Relaxed structures from a DFT study of an adlayer of atomic O on Al-terminated Al3Ti(110)

They can include metastable forms and reference structures, such as a clean host or a free molecule. Learned potentials proposed many of the starting structures, and made any amorphous part.

A slab (Al66O9Ti18), relaxed in rev-vdW-DF2 with the first 48 atoms held:
93
Lattice="10.842 0 0 -2.7105 12.9145 0 0 0 22.5" pbc="T T F"
Al 1.355 2.152 6
Al 4.066 2.152 6
Al 6.776 2.152 6
Al 9.487 2.152 6
Al -1.355 6.457 6
Al 1.355 6.457 6
Al 4.066 6.457 6
Al 6.776 6.457 6
Al -1.355 10.762 6
Al 1.355 10.762 6
Al 4.066 10.762 6
Al 6.776 10.762 6
Al 0 0 7.355
Ti 2.711 0 7.355
Al 5.421 0 7.355
Ti 8.132 0 7.355
Ti 0 4.305 7.355
Al 2.71 4.305 7.355
Ti 5.421 4.305 7.355
Al 8.132 4.305 7.355
Al 0 8.61 7.355
Ti 2.711 8.61 7.355
Al 5.421 8.61 7.355
Ti 8.131 8.61 7.355
Al 1.355 2.152 8.71
Al 4.066 2.152 8.71
Al 6.776 2.152 8.71
Al 9.487 2.152 8.71
Al -1.355 6.457 8.71
Al 1.355 6.457 8.71
Al 4.066 6.457 8.71
Al 6.776 6.457 8.71
Al -1.355 10.762 8.71
Al 1.355 10.762 8.71
Al 4.066 10.762 8.71
Al 6.776 10.762 8.71
Ti 0 0 10.066
Al 2.711 0 10.066
Ti 5.421 0 10.066
Al 8.132 0 10.066
Al 0 4.305 10.066
Ti 2.71 4.305 10.066
Al 5.421 4.305 10.066
Ti 8.132 4.305 10.066
Ti 0 8.61 10.066
Al 2.711 8.61 10.066
Ti 5.421 8.61 10.066
Al 8.131 8.61 10.066
Al 4.058 2.148 11.421
Al 1.355 2.156 11.433
Al 6.772 2.151 11.409
Al 9.489 2.162 11.419
Al 4.065 6.465 11.443
Al 6.778 6.462 11.441
Al -1.351 10.762 11.448
Al 4.066 10.754 11.411
Al 6.779 10.755 11.414
Al -1.346 6.464 11.452
Al 1.353 6.461 11.45
Al 1.354 10.764 11.45
Al 0.006 0.023 12.79
Al 5.453 0.041 12.841
Al 2.704 4.281 12.789
Ti 5.411 4.306 12.819
Al 8.105 4.278 12.827
Al 0.001 8.632 12.758
Al 5.423 8.618 12.779
Ti 5.432 12.904 12.763
Ti 2.727 0.052 12.926
Ti -0.016 4.262 12.936
Ti 2.72 8.644 12.969
Ti 8.127 8.633 12.977
Al 9.318 2.018 14.118
Al 1.346 2.144 14.084
Al 6.777 2.142 14.084
Al 4.226 2.228 14.112
Al 4.056 6.401 14.101
Al 6.752 6.434 14.094
Al 9.441 6.357 14.113
Al 1.32 6.481 14.105
Al -1.346 10.799 14.111
Al 1.392 10.855 14.113
Al 4.174 10.867 14.076
Al 6.677 10.874 14.083
O 2.79 1.437 14.749
O -0.106 2.855 14.737
O 2.784 9.994 14.719
O 8.066 10.031 14.744
O 5.416 5.607 14.836
O 2.714 7.237 14.815
O 8.117 7.274 14.781
O -0.005 5.701 14.895
O 0.009 11.474 14.944

A slab (Al66O9Ti18), relaxed in rev-vdW-DF2 with the first 48 atoms held:
93
Lattice="10.842 0 0 -2.7105 12.9145 0 0 0 22.5" pbc="T T F"
Al 1.355 2.152 6
Al 4.066 2.152 6
Al 6.776 2.152 6
Al 9.487 2.152 6
Al -1.355 6.457 6
Al 1.355 6.457 6
Al 4.066 6.457 6
Al 6.776 6.457 6
Al -1.355 10.762 6
Al 1.355 10.762 6
Al 4.066 10.762 6
Al 6.776 10.762 6
Al 0 0 7.355
Ti 2.711 0 7.355
Al 5.421 0 7.355
Ti 8.132 0 7.355
Ti 0 4.305 7.355
Al 2.71 4.305 7.355
Ti 5.421 4.305 7.355
Al 8.132 4.305 7.355
Al 0 8.61 7.355
Ti 2.711 8.61 7.355
Al 5.421 8.61 7.355
Ti 8.131 8.61 7.355
Al 1.355 2.152 8.71
Al 4.066 2.152 8.71
Al 6.776 2.152 8.71
Al 9.487 2.152 8.71
Al -1.355 6.457 8.71
Al 1.355 6.457 8.71
Al 4.066 6.457 8.71
Al 6.776 6.457 8.71
Al -1.355 10.762 8.71
Al 1.355 10.762 8.71
Al 4.066 10.762 8.71
Al 6.776 10.762 8.71
Ti 0 0 10.066
Al 2.711 0 10.066
Ti 5.421 0 10.066
Al 8.132 0 10.066
Al 0 4.305 10.066
Ti 2.71 4.305 10.066
Al 5.421 4.305 10.066
Ti 8.132 4.305 10.066
Ti 0 8.61 10.066
Al 2.711 8.61 10.066
Ti 5.421 8.61 10.066
Al 8.131 8.61 10.066
Al 4.073 2.158 11.404
Al 6.768 2.159 11.403
Al 6.774 6.447 11.412
Al -1.353 6.468 11.404
Al 1.367 6.466 11.402
Al 4.069 6.452 11.418
Al 6.763 10.748 11.401
Al -1.354 10.757 11.403
Al 1.37 2.178 11.484
Al 9.478 2.184 11.487
Al 1.363 10.761 11.474
Al 4.049 10.763 11.472
Ti 8.117 8.6 12.745
Al 5.42 0.038 12.753
Al 2.719 4.361 12.783
Al 8.149 4.37 12.81
Ti 2.701 8.521 12.834
Al 5.42 8.601 12.819
Al 8.121 12.792 12.816
Ti 0.013 4.308 12.877
Ti 5.437 4.335 12.863
Al -0.027 8.607 12.851
Ti 0.048 12.899 13.003
Ti 5.366 12.886 13.003
Al 4.186 2.253 14.069
Al 6.718 2.276 14.069
Al -1.362 6.521 14.078
Al 1.2 6.459 14.091
Al 4.086 6.467 14.073
Al 6.928 6.575 14.116
Al -1.467 10.651 14.072
Al 6.884 10.656 14.066
Al 9.595 2.191 14.244
Al 1.341 10.635 14.216
Al 4.05 10.63 14.21
O 0.039 0.91 14.335
Al 1.292 2.223 14.254
O 2.772 1.445 14.733
O 8.113 1.402 14.709
O 0.005 3.383 14.744
O 5.515 5.72 14.749
O 2.658 7.253 14.703
O -0.071 11.592 14.655
O 5.475 11.554 14.665
O 2.697 10.444 15.253

A slab (Al66O9Ti18), relaxed in rev-vdW-DF2 with the first 48 atoms held:
93
Lattice="10.842 0 0 -2.7105 12.9145 0 0 0 22.5" pbc="T T F"
Al 1.355 2.152 6
Al 4.066 2.152 6
Al 6.776 2.152 6
Al 9.487 2.152 6
Al -1.355 6.457 6
Al 1.355 6.457 6
Al 4.066 6.457 6
Al 6.776 6.457 6
Al -1.355 10.762 6
Al 1.355 10.762 6
Al 4.066 10.762 6
Al 6.776 10.762 6
Al 0 0 7.355
Ti 2.711 0 7.355
Al 5.421 0 7.355
Ti 8.132 0 7.355
Ti 0 4.305 7.355
Al 2.71 4.305 7.355
Ti 5.421 4.305 7.355
Al 8.132 4.305 7.355
Al 0 8.61 7.355
Ti 2.711 8.61 7.355
Al 5.421 8.61 7.355
Ti 8.131 8.61 7.355
Al 1.355 2.152 8.71
Al 4.066 2.152 8.71
Al 6.776 2.152 8.71
Al 9.487 2.152 8.71
Al -1.355 6.457 8.71
Al 1.355 6.457 8.71
Al 4.066 6.457 8.71
Al 6.776 6.457 8.71
Al -1.355 10.762 8.71
Al 1.355 10.762 8.71
Al 4.066 10.762 8.71
Al 6.776 10.762 8.71
Ti 0 0 10.066
Al 2.711 0 10.066
Ti 5.421 0 10.066
Al 8.132 0 10.066
Al 0 4.305 10.066
Ti 2.71 4.305 10.066
Al 5.421 4.305 10.066
Ti 8.132 4.305 10.066
Ti 0 8.61 10.066
Al 2.711 8.61 10.066
Ti 5.421 8.61 10.066
Al 8.131 8.61 10.066
Al 1.359 2.16 11.444
Al 4.062 2.161 11.445
Al 6.776 2.166 11.412
Al 9.487 2.167 11.413
Al -1.348 10.753 11.415
Al 1.351 10.753 11.412
Al 4.066 10.756 11.409
Al 6.777 10.756 11.411
Al -1.352 6.458 11.452
Al 1.356 6.463 11.452
Al 4.066 6.463 11.45
Al 6.775 6.46 11.452
Al 0 0.009 12.789
Al 5.423 0.008 12.79
Ti 8.132 0.002 12.791
Al 2.712 4.286 12.779
Al 8.132 4.297 12.783
Al 0.001 8.647 12.784
Al 5.422 8.648 12.793
Ti 0.002 12.897 12.827
Ti -0.005 4.277 12.963
Ti 5.428 4.28 12.965
Ti 2.712 8.673 12.959
Ti 8.132 8.679 12.964
Al 1.356 2.101 14.116
Al 4.069 2.099 14.117
Al 6.883 2.057 14.081
Al 9.384 2.053 14.083
Al -1.358 6.469 14.103
Al 1.356 6.467 14.102
Al 4.067 6.473 14.101
Al 6.775 6.484 14.102
Al -1.267 10.86 14.092
Al 1.27 10.855 14.088
Al 4.161 10.869 14.083
Al 6.683 10.871 14.084
O -0.064 2.891 14.745
O 5.488 2.889 14.748
O 2.72 10.047 14.68
O 8.124 10.053 14.684
O -0.001 5.67 14.835
O 5.424 5.667 14.827
O 2.71 7.256 14.849
O 8.134 7.269 14.846
O 2.712 1.392 14.932

A slab (Al66O9Ti18), relaxed in rev-vdW-DF2 with the first 48 atoms held:
93
Lattice="10.842 0 0 -2.7105 12.9145 0 0 0 22.5" pbc="T T F"
Al 1.355 2.152 6
Al 4.066 2.152 6
Al 6.776 2.152 6
Al 9.487 2.152 6
Al -1.355 6.457 6
Al 1.355 6.457 6
Al 4.066 6.457 6
Al 6.776 6.457 6
Al -1.355 10.762 6
Al 1.355 10.762 6
Al 4.066 10.762 6
Al 6.776 10.762 6
Al 0 0 7.355
Ti 2.711 0 7.355
Al 5.421 0 7.355
Ti 8.132 0 7.355
Ti 0 4.305 7.355
Al 2.71 4.305 7.355
Ti 5.421 4.305 7.355
Al 8.132 4.305 7.355
Al 0 8.61 7.355
Ti 2.711 8.61 7.355
Al 5.421 8.61 7.355
Ti 8.131 8.61 7.355
Al 1.355 2.152 8.71
Al 4.066 2.152 8.71
Al 6.776 2.152 8.71
Al 9.487 2.152 8.71
Al -1.355 6.457 8.71
Al 1.355 6.457 8.71
Al 4.066 6.457 8.71
Al 6.776 6.457 8.71
Al -1.355 10.762 8.71
Al 1.355 10.762 8.71
Al 4.066 10.762 8.71
Al 6.776 10.762 8.71
Ti 0 0 10.066
Al 2.711 0 10.066
Ti 5.421 0 10.066
Al 8.132 0 10.066
Al 0 4.305 10.066
Ti 2.71 4.305 10.066
Al 5.421 4.305 10.066
Ti 8.132 4.305 10.066
Ti 0 8.61 10.066
Al 2.711 8.61 10.066
Ti 5.421 8.61 10.066
Al 8.131 8.61 10.066
Al 1.355 2.161 11.42
Al 4.069 2.162 11.419
Al 6.78 2.156 11.447
Al 9.481 2.157 11.449
Al 1.357 6.449 11.428
Al 4.068 6.447 11.425
Al -1.363 10.758 11.412
Al 1.358 10.757 11.409
Al 4.07 10.762 11.439
Al 6.774 10.762 11.441
Al -1.357 6.462 11.454
Al 6.779 6.457 11.452
Al 2.711 4.304 12.812
Al 8.133 4.305 12.772
Al 0.008 8.625 12.813
Ti 2.705 8.637 12.849
Al 5.418 8.628 12.785
Al -2.705 12.912 12.789
Ti 0.003 12.91 12.777
Al 2.702 12.904 12.802
Ti 8.128 0.002 12.91
Ti 8.14 8.647 12.926
Ti 0.017 4.304 12.98
Ti 5.406 4.311 12.972
Al 1.466 2.061 14.087
Al 3.956 2.063 14.087
Al 6.756 2.125 14.103
Al 9.5 2.124 14.107
Al -1.34 6.486 14.111
Al 1.454 6.525 14.095
Al 3.954 6.516 14.091
Al 6.763 6.492 14.108
Al -1.24 10.845 14.083
Al 1.257 10.833 14.086
Al 4.032 10.762 14.104
Al 6.785 10.783 14.105
O 0.059 5.661 14.741
O 5.36 5.686 14.748
O 2.629 9.933 14.732
O 8.207 10.011 14.741
O 0.074 2.893 14.761
O 5.345 2.91 14.752
O 8.127 1.423 14.891
O 8.133 7.165 14.921
O 5.403 11.452 14.899

A slab (Al66O12Ti18), relaxed in rev-vdW-DF2 with the first 48 atoms held:
96
Lattice="10.842 0 0 -2.7105 12.9145 0 0 0 22.5" pbc="T T F"
Al 1.355 2.152 6
Al 4.066 2.152 6
Al 6.776 2.152 6
Al 9.487 2.152 6
Al -1.355 6.457 6
Al 1.355 6.457 6
Al 4.066 6.457 6
Al 6.776 6.457 6
Al -1.355 10.762 6
Al 1.355 10.762 6
Al 4.066 10.762 6
Al 6.776 10.762 6
Al 0 0 7.355
Ti 2.711 0 7.355
Al 5.421 0 7.355
Ti 8.132 0 7.355
Ti 0 4.305 7.355
Al 2.71 4.305 7.355
Ti 5.421 4.305 7.355
Al 8.132 4.305 7.355
Al 0 8.61 7.355
Ti 2.711 8.61 7.355
Al 5.421 8.61 7.355
Ti 8.131 8.61 7.355
Al 1.355 2.152 8.71
Al 4.066 2.152 8.71
Al 6.776 2.152 8.71
Al 9.487 2.152 8.71
Al -1.355 6.457 8.71
Al 1.355 6.457 8.71
Al 4.066 6.457 8.71
Al 6.776 6.457 8.71
Al -1.355 10.762 8.71
Al 1.355 10.762 8.71
Al 4.066 10.762 8.71
Al 6.776 10.762 8.71
Ti 0 0 10.066
Al 2.711 0 10.066
Ti 5.421 0 10.066
Al 8.132 0 10.066
Al 0 4.305 10.066
Ti 2.71 4.305 10.066
Al 5.421 4.305 10.066
Ti 8.132 4.305 10.066
Ti 0 8.61 10.066
Al 2.711 8.61 10.066
Ti 5.421 8.61 10.066
Al 8.131 8.61 10.066
Al 4.076 2.166 11.402
Al 6.76 2.155 11.398
Al 4.05 6.424 11.408
Al 1.35 6.452 11.405
Al 9.478 6.451 11.417
Al -1.342 10.757 11.443
Al 1.364 10.764 11.431
Al 4.048 10.78 11.415
Al 1.372 2.178 11.478
Al 9.462 2.173 11.466
Al 6.801 6.428 11.496
Al 6.776 10.765 11.495
Ti 8.098 8.622 12.645
Al 5.429 0.043 12.748
Al 5.269 8.576 12.72
Al 8.14 12.839 12.673
Al 2.716 4.318 12.773
Al 8.153 4.302 12.783
Ti 0.003 4.267 12.878
Ti 5.425 4.338 12.866
Al -0.086 8.549 12.879
Ti 2.641 8.538 12.877
Ti 0.086 12.903 12.949
Ti 5.341 12.894 12.979
Al 3.998 6.398 14.043
Al 4.175 2.24 14.073
Al 6.709 2.287 14.086
Al 1.204 6.393 14.08
Al 1.306 10.645 14.084
Al 3.97 10.741 14.058
Al 1.255 2.1 14.229
Al 9.566 2.135 14.221
Al 9.505 6.363 14.165
O 6.507 8.575 14.213
O -0.025 0.769 14.274
Al -1.405 10.511 14.337
Al 6.873 6.765 14.517
Al 6.831 10.37 14.556
O -0.058 11.634 14.581
O 8.082 1.335 14.684
O 2.764 1.422 14.731
O 2.62 7.22 14.719
O 5.459 11.428 14.657
O 0.005 3.26 14.753
O 5.457 5.794 14.761
O 2.664 10.166 15.025
O 8.315 6.56 15.405
O 8.212 10.558 15.533

A slab (Al66O12Ti18), relaxed in rev-vdW-DF2 with the first 48 atoms held:
96
Lattice="10.842 0 0 -2.7105 12.9145 0 0 0 22.5" pbc="T T F"
Al 1.355 2.152 6
Al 4.066 2.152 6
Al 6.776 2.152 6
Al 9.487 2.152 6
Al -1.355 6.457 6
Al 1.355 6.457 6
Al 4.066 6.457 6
Al 6.776 6.457 6
Al -1.355 10.762 6
Al 1.355 10.762 6
Al 4.066 10.762 6
Al 6.776 10.762 6
Al 0 0 7.355
Ti 2.711 0 7.355
Al 5.421 0 7.355
Ti 8.132 0 7.355
Ti 0 4.305 7.355
Al 2.71 4.305 7.355
Ti 5.421 4.305 7.355
Al 8.132 4.305 7.355
Al 0 8.61 7.355
Ti 2.711 8.61 7.355
Al 5.421 8.61 7.355
Ti 8.131 8.61 7.355
Al 1.355 2.152 8.71
Al 4.066 2.152 8.71
Al 6.776 2.152 8.71
Al 9.487 2.152 8.71
Al -1.355 6.457 8.71
Al 1.355 6.457 8.71
Al 4.066 6.457 8.71
Al 6.776 6.457 8.71
Al -1.355 10.762 8.71
Al 1.355 10.762 8.71
Al 4.066 10.762 8.71
Al 6.776 10.762 8.71
Ti 0 0 10.066
Al 2.711 0 10.066
Ti 5.421 0 10.066
Al 8.132 0 10.066
Al 0 4.305 10.066
Ti 2.71 4.305 10.066
Al 5.421 4.305 10.066
Ti 8.132 4.305 10.066
Ti 0 8.61 10.066
Al 2.711 8.61 10.066
Ti 5.421 8.61 10.066
Al 8.131 8.61 10.066
Al 4.074 2.203 11.374
Al 9.508 2.154 11.389
Al 1.354 6.465 11.399
Al 6.75 6.499 11.399
Al 9.463 6.456 11.396
Al -1.327 10.69 11.431
Al 4.079 10.732 11.406
Al 1.379 2.164 11.475
Al 6.79 2.154 11.451
Al 4.083 6.463 11.528
Al 6.77 10.749 11.458
Al 1.365 10.767 11.471
Ti 2.761 0.039 12.712
Ti 0.003 4.313 12.687
Al 10.769 0.039 12.813
Al 2.868 4.283 12.772
Al 8.279 4.272 12.801
Ti 8.106 8.49 12.825
Al 0.028 8.622 12.786
Ti 2.697 8.595 12.805
Al 5.428 8.619 12.829
Al 2.82 12.854 12.799
Ti 5.43 12.902 12.801
Ti 5.506 4.163 12.957
O -1.319 9.87 13.279
O 4.19 0.447 13.948
O -1.392 12.498 13.895
O 7.079 4.895 13.987
Al -1.232 6.446 14.014
Al 9.595 2.193 14.072
Al 1.205 6.441 14.136
Al 4.045 10.727 14.067
Al 6.996 1.869 14.235
O 1.6 4.586 14.162
Al 4.107 6.691 14.313
Al 6.588 10.972 14.335
Al 3.955 2.185 14.409
Al 6.736 6.582 14.467
O 8.264 7.416 14.643
Al 1.497 10.177 14.556
O 5.573 2.825 14.657
Al 1.147 2.9 14.817
O 2.555 7.324 14.776
Al -1.365 10.921 14.812
O 7.885 10.679 15.412
O 2.606 2.312 15.466
O 5.357 6.581 15.478
O 0.184 10.672 15.519

A slab (Al66O12Ti18), relaxed in rev-vdW-DF2 with the first 48 atoms held:
96
Lattice="10.842 0 0 -2.7105 12.9145 0 0 0 22.5" pbc="T T F"
Al 1.355 2.152 6
Al 4.066 2.152 6
Al 6.776 2.152 6
Al 9.487 2.152 6
Al -1.355 6.457 6
Al 1.355 6.457 6
Al 4.066 6.457 6
Al 6.776 6.457 6
Al -1.355 10.762 6
Al 1.355 10.762 6
Al 4.066 10.762 6
Al 6.776 10.762 6
Al 0 0 7.355
Ti 2.711 0 7.355
Al 5.421 0 7.355
Ti 8.132 0 7.355
Ti 0 4.305 7.355
Al 2.71 4.305 7.355
Ti 5.421 4.305 7.355
Al 8.132 4.305 7.355
Al 0 8.61 7.355
Ti 2.711 8.61 7.355
Al 5.421 8.61 7.355
Ti 8.131 8.61 7.355
Al 1.355 2.152 8.71
Al 4.066 2.152 8.71
Al 6.776 2.152 8.71
Al 9.487 2.152 8.71
Al -1.355 6.457 8.71
Al 1.355 6.457 8.71
Al 4.066 6.457 8.71
Al 6.776 6.457 8.71
Al -1.355 10.762 8.71
Al 1.355 10.762 8.71
Al 4.066 10.762 8.71
Al 6.776 10.762 8.71
Ti 0 0 10.066
Al 2.711 0 10.066
Ti 5.421 0 10.066
Al 8.132 0 10.066
Al 0 4.305 10.066
Ti 2.71 4.305 10.066
Al 5.421 4.305 10.066
Ti 8.132 4.305 10.066
Ti 0 8.61 10.066
Al 2.711 8.61 10.066
Ti 5.421 8.61 10.066
Al 8.131 8.61 10.066
Al 4.059 2.19 11.429
Al 6.784 2.184 11.423
Al 1.362 6.473 11.388
Al 4.075 6.472 11.442
Al 6.766 6.471 11.443
Al 9.482 6.473 11.388
Al -1.352 10.764 11.44
Al 1.358 10.757 11.432
Al 4.047 10.752 11.434
Al 6.771 10.758 11.437
Al 1.378 2.188 11.53
Al 9.458 2.183 11.53
Al 10.822 0.05 12.755
Al 5.415 0.114 12.768
Ti 5.423 4.246 12.821
Al 2.717 4.408 12.781
Al 8.124 4.408 12.778
Ti 2.703 8.534 12.8
Ti 8.138 8.528 12.792
Al 5.415 8.623 12.816
Ti 0.053 12.84 12.795
Ti 5.354 12.808 12.809
Ti -0.001 4.294 12.893
Al 0.003 8.649 12.86
Al -1.242 6.501 14.057
Al 1.239 6.503 14.058
Al 4.003 2.146 14.187
Al 6.842 2.136 14.171
Al 4.06 6.403 14.225
Al 6.779 6.397 14.227
Al -1.346 10.639 14.215
Al 4.03 10.636 14.22
Al 6.776 10.611 14.199
Al 1.363 10.719 14.201
O 0.028 0.832 14.422
Al 1.296 2.149 14.415
Al 9.559 2.111 14.399
O 5.428 3.129 14.546
O 5.416 11.734 14.497
O -0.026 11.818 14.497
O -0.013 3.361 14.643
O 2.664 7.415 14.596
O 8.173 7.411 14.592
O 8.13 10.63 15.246
O 8.12 2.009 15.307
O 2.729 2.077 15.332
O 5.418 6.327 15.27
O 2.689 10.689 15.289

A slab (Al66O15Ti18), relaxed in rev-vdW-DF2 with the first 48 atoms held:
99
Lattice="10.842 0 0 -2.7105 12.9145 0 0 0 22.5" pbc="T T F"
Al 1.355 2.152 6
Al 4.066 2.152 6
Al 6.776 2.152 6
Al 9.487 2.152 6
Al -1.355 6.457 6
Al 1.355 6.457 6
Al 4.066 6.457 6
Al 6.776 6.457 6
Al -1.355 10.762 6
Al 1.355 10.762 6
Al 4.066 10.762 6
Al 6.776 10.762 6
Al 0 0 7.355
Ti 2.711 0 7.355
Al 5.421 0 7.355
Ti 8.132 0 7.355
Ti 0 4.305 7.355
Al 2.71 4.305 7.355
Ti 5.421 4.305 7.355
Al 8.132 4.305 7.355
Al 0 8.61 7.355
Ti 2.711 8.61 7.355
Al 5.421 8.61 7.355
Ti 8.131 8.61 7.355
Al 1.355 2.152 8.71
Al 4.066 2.152 8.71
Al 6.776 2.152 8.71
Al 9.487 2.152 8.71
Al -1.355 6.457 8.71
Al 1.355 6.457 8.71
Al 4.066 6.457 8.71
Al 6.776 6.457 8.71
Al -1.355 10.762 8.71
Al 1.355 10.762 8.71
Al 4.066 10.762 8.71
Al 6.776 10.762 8.71
Ti 0 0 10.066
Al 2.711 0 10.066
Ti 5.421 0 10.066
Al 8.132 0 10.066
Al 0 4.305 10.066
Ti 2.71 4.305 10.066
Al 5.421 4.305 10.066
Ti 8.132 4.305 10.066
Ti 0 8.61 10.066
Al 2.711 8.61 10.066
Ti 5.421 8.61 10.066
Al 8.131 8.61 10.066
Al 9.463 6.48 11.346
Al 6.776 2.121 11.421
Al 9.51 2.166 11.445
Al 4.014 6.416 11.384
Al 1.264 6.469 11.444
Al 1.349 10.781 11.413
Al 1.343 2.124 11.466
Al 4.118 2.102 11.458
Al 6.76 6.45 11.456
Al -1.326 10.739 11.45
Al 4.054 10.747 11.454
Al 6.785 10.727 11.499
Ti 5.49 4.272 12.62
Al 8.043 12.889 12.619
Al 2.543 4.227 12.688
Ti -0.066 4.35 12.692
Al 0.007 8.687 12.735
Ti 2.773 0.109 12.82
Al 8.154 4.318 12.813
Al 5.361 8.283 12.803
Ti 2.632 8.624 12.793
Al 2.747 12.824 12.791
Ti 8.238 8.554 12.953
Ti 8.141 0.033 13.092
O 3.889 7.112 13.363
Al -1.049 6.512 13.945
O 3.88 4.239 14.02
Al 6.811 2.365 14.206
Al 4.153 10.647 14.19
Al 6.666 10.579 14.214
Al 1.394 10.804 14.197
O -1.832 12.542 14.169
Al 4.162 2.379 14.316
Al 6.826 6.136 14.341
O 5.404 9.298 14.286
Al -1.273 10.747 14.327
Al 9.845 2.58 14.449
O 8.35 1.567 14.461
O 8.249 7.139 14.564
O 2.724 9.695 14.593
O 2.84 1.315 14.697
Al 1.091 5.193 14.806
O 8.134 9.882 14.787
O 5.453 11.775 14.756
Al 3.913 5.973 14.865
Al 1.238 1.037 15.183
O 5.532 2.27 15.342
O 0.109 11.046 15.316
O 5.517 6.139 15.434
O 2.384 5.933 15.647
O -0.015 1.965 15.779

A slab (Al66O15Ti18), relaxed in rev-vdW-DF2 with the first 48 atoms held:
99
Lattice="10.842 0 0 -2.7105 12.9145 0 0 0 22.5" pbc="T T F"
Al 1.355 2.152 6
Al 4.066 2.152 6
Al 6.776 2.152 6
Al 9.487 2.152 6
Al -1.355 6.457 6
Al 1.355 6.457 6
Al 4.066 6.457 6
Al 6.776 6.457 6
Al -1.355 10.762 6
Al 1.355 10.762 6
Al 4.066 10.762 6
Al 6.776 10.762 6
Al 0 0 7.355
Ti 2.711 0 7.355
Al 5.421 0 7.355
Ti 8.132 0 7.355
Ti 0 4.305 7.355
Al 2.71 4.305 7.355
Ti 5.421 4.305 7.355
Al 8.132 4.305 7.355
Al 0 8.61 7.355
Ti 2.711 8.61 7.355
Al 5.421 8.61 7.355
Ti 8.131 8.61 7.355
Al 1.355 2.152 8.71
Al 4.066 2.152 8.71
Al 6.776 2.152 8.71
Al 9.487 2.152 8.71
Al -1.355 6.457 8.71
Al 1.355 6.457 8.71
Al 4.066 6.457 8.71
Al 6.776 6.457 8.71
Al -1.355 10.762 8.71
Al 1.355 10.762 8.71
Al 4.066 10.762 8.71
Al 6.776 10.762 8.71
Ti 0 0 10.066
Al 2.711 0 10.066
Ti 5.421 0 10.066
Al 8.132 0 10.066
Al 0 4.305 10.066
Ti 2.71 4.305 10.066
Al 5.421 4.305 10.066
Ti 8.132 4.305 10.066
Ti 0 8.61 10.066
Al 2.711 8.61 10.066
Ti 5.421 8.61 10.066
Al 8.131 8.61 10.066
Al -1.329 10.766 11.249
Al 4.045 2.191 11.344
Al 6.766 2.153 11.415
Al 9.477 2.161 11.419
Al 1.358 6.437 11.405
Al 6.819 6.364 11.413
Al 4.094 10.815 11.388
Al 1.36 2.135 11.483
Al -1.33 6.496 11.46
Al 4.045 6.455 11.464
Al 1.384 10.763 11.527
Al 6.817 10.789 11.588
Ti 0 4.338 12.637
Al 0.067 0.022 12.746
Ti 8.248 8.671 12.722
Ti 0.099 12.907 12.732
Ti 5.354 4.124 12.836
Al 2.683 4.24 12.759
Al 8.171 4.293 12.752
Ti 2.729 8.547 12.827
Al 5.553 8.591 12.781
Al 5.495 0.04 12.889
Al 0.121 8.654 12.856
Ti 5.402 12.909 12.873
O 6.812 5.502 13.204
O -1.342 12.117 13.726
O 6.892 8.032 13.902
O -1.253 9.301 13.903
O 4.099 0.621 14.014
O 4.33 9.075 13.981
Al 6.917 2.144 14.076
Al 1.189 6.386 14.059
Al 9.491 2.363 14.214
Al 4.026 10.836 14.194
O 9.988 0.559 14.307
Al 3.786 6.239 14.349
Al 1.545 10.551 14.442
Al 3.817 2.353 14.478
O 5.452 3.025 14.603
Al 6.824 6.444 14.796
Al 1.125 3.375 14.887
O 5.285 11.797 14.92
Al 9.633 5.048 14.983
Al -1.25 10.775 14.982
Al 6.952 11.944 15.183
O 5.189 6.262 15.324
O 2.498 2.605 15.565
O -0.571 3.365 15.606
O 8.274 5.907 15.576
O 0.34 10.825 15.61
O 8.128 10.985 15.877

A slab (Al66O15Ti18), relaxed in rev-vdW-DF2 with the first 48 atoms held:
99
Lattice="10.842 0 0 -2.7105 12.9145 0 0 0 22.5" pbc="T T F"
Al 1.355 2.152 6
Al 4.066 2.152 6
Al 6.776 2.152 6
Al 9.487 2.152 6
Al -1.355 6.457 6
Al 1.355 6.457 6
Al 4.066 6.457 6
Al 6.776 6.457 6
Al -1.355 10.762 6
Al 1.355 10.762 6
Al 4.066 10.762 6
Al 6.776 10.762 6
Al 0 0 7.355
Ti 2.711 0 7.355
Al 5.421 0 7.355
Ti 8.132 0 7.355
Ti 0 4.305 7.355
Al 2.71 4.305 7.355
Ti 5.421 4.305 7.355
Al 8.132 4.305 7.355
Al 0 8.61 7.355
Ti 2.711 8.61 7.355
Al 5.421 8.61 7.355
Ti 8.131 8.61 7.355
Al 1.355 2.152 8.71
Al 4.066 2.152 8.71
Al 6.776 2.152 8.71
Al 9.487 2.152 8.71
Al -1.355 6.457 8.71
Al 1.355 6.457 8.71
Al 4.066 6.457 8.71
Al 6.776 6.457 8.71
Al -1.355 10.762 8.71
Al 1.355 10.762 8.71
Al 4.066 10.762 8.71
Al 6.776 10.762 8.71
Ti 0 0 10.066
Al 2.711 0 10.066
Ti 5.421 0 10.066
Al 8.132 0 10.066
Al 0 4.305 10.066
Ti 2.71 4.305 10.066
Al 5.421 4.305 10.066
Ti 8.132 4.305 10.066
Ti 0 8.61 10.066
Al 2.711 8.61 10.066
Ti 5.421 8.61 10.066
Al 8.131 8.61 10.066
Al 4.103 2.155 11.248
Al 6.764 6.501 11.342
Al 9.496 2.149 11.405
Al 9.47 6.447 11.401
Al 1.346 6.474 11.42
Al -1.338 10.678 11.439
Al 4.053 10.771 11.412
Al 1.371 2.16 11.462
Al 6.805 2.161 11.508
Al 4.065 6.46 11.527
Al 1.344 10.794 11.473
Al 6.762 10.757 11.487
Ti 2.723 0.08 12.727
Al 2.8 4.277 12.721
Ti 5.554 4.327 12.729
Ti 2.675 8.636 12.663
Al 10.745 0.028 12.785
Al 5.483 0.058 12.829
Ti -0.032 4.298 12.752
Al 5.505 8.539 12.788
Ti 8.123 8.453 12.844
Al 0.032 8.598 12.842
Al 8.252 4.255 12.867
Ti 5.414 12.882 12.879
O -1.309 9.899 13.284
O 4.125 3.579 13.746
O 4.095 0.818 13.781
O -1.426 12.544 13.894
O 6.915 4.83 14.003
Al -1.163 6.445 14.024
Al 9.585 2.169 14.093
O 1.65 4.578 14.134
Al 1.367 6.454 14.243
O 4.211 8.886 14.192
Al 3.852 10.802 14.171
Al 1.402 10.494 14.315
Al 6.763 10.671 14.323
Al 6.667 6.562 14.463
Al 7.006 1.616 14.638
O 8.247 7.301 14.615
O 5.314 11.56 14.725
Al -1.34 10.979 14.83
Al 1.169 2.932 14.886
Al 4.11 2.216 14.967
Al 3.99 7.409 15.2
O 2.39 7.001 15.53
O 7.976 10.668 15.515
O 0.221 10.828 15.495
O 5.71 2.13 15.614
O 2.534 2.299 15.668
O 5.459 6.741 15.668
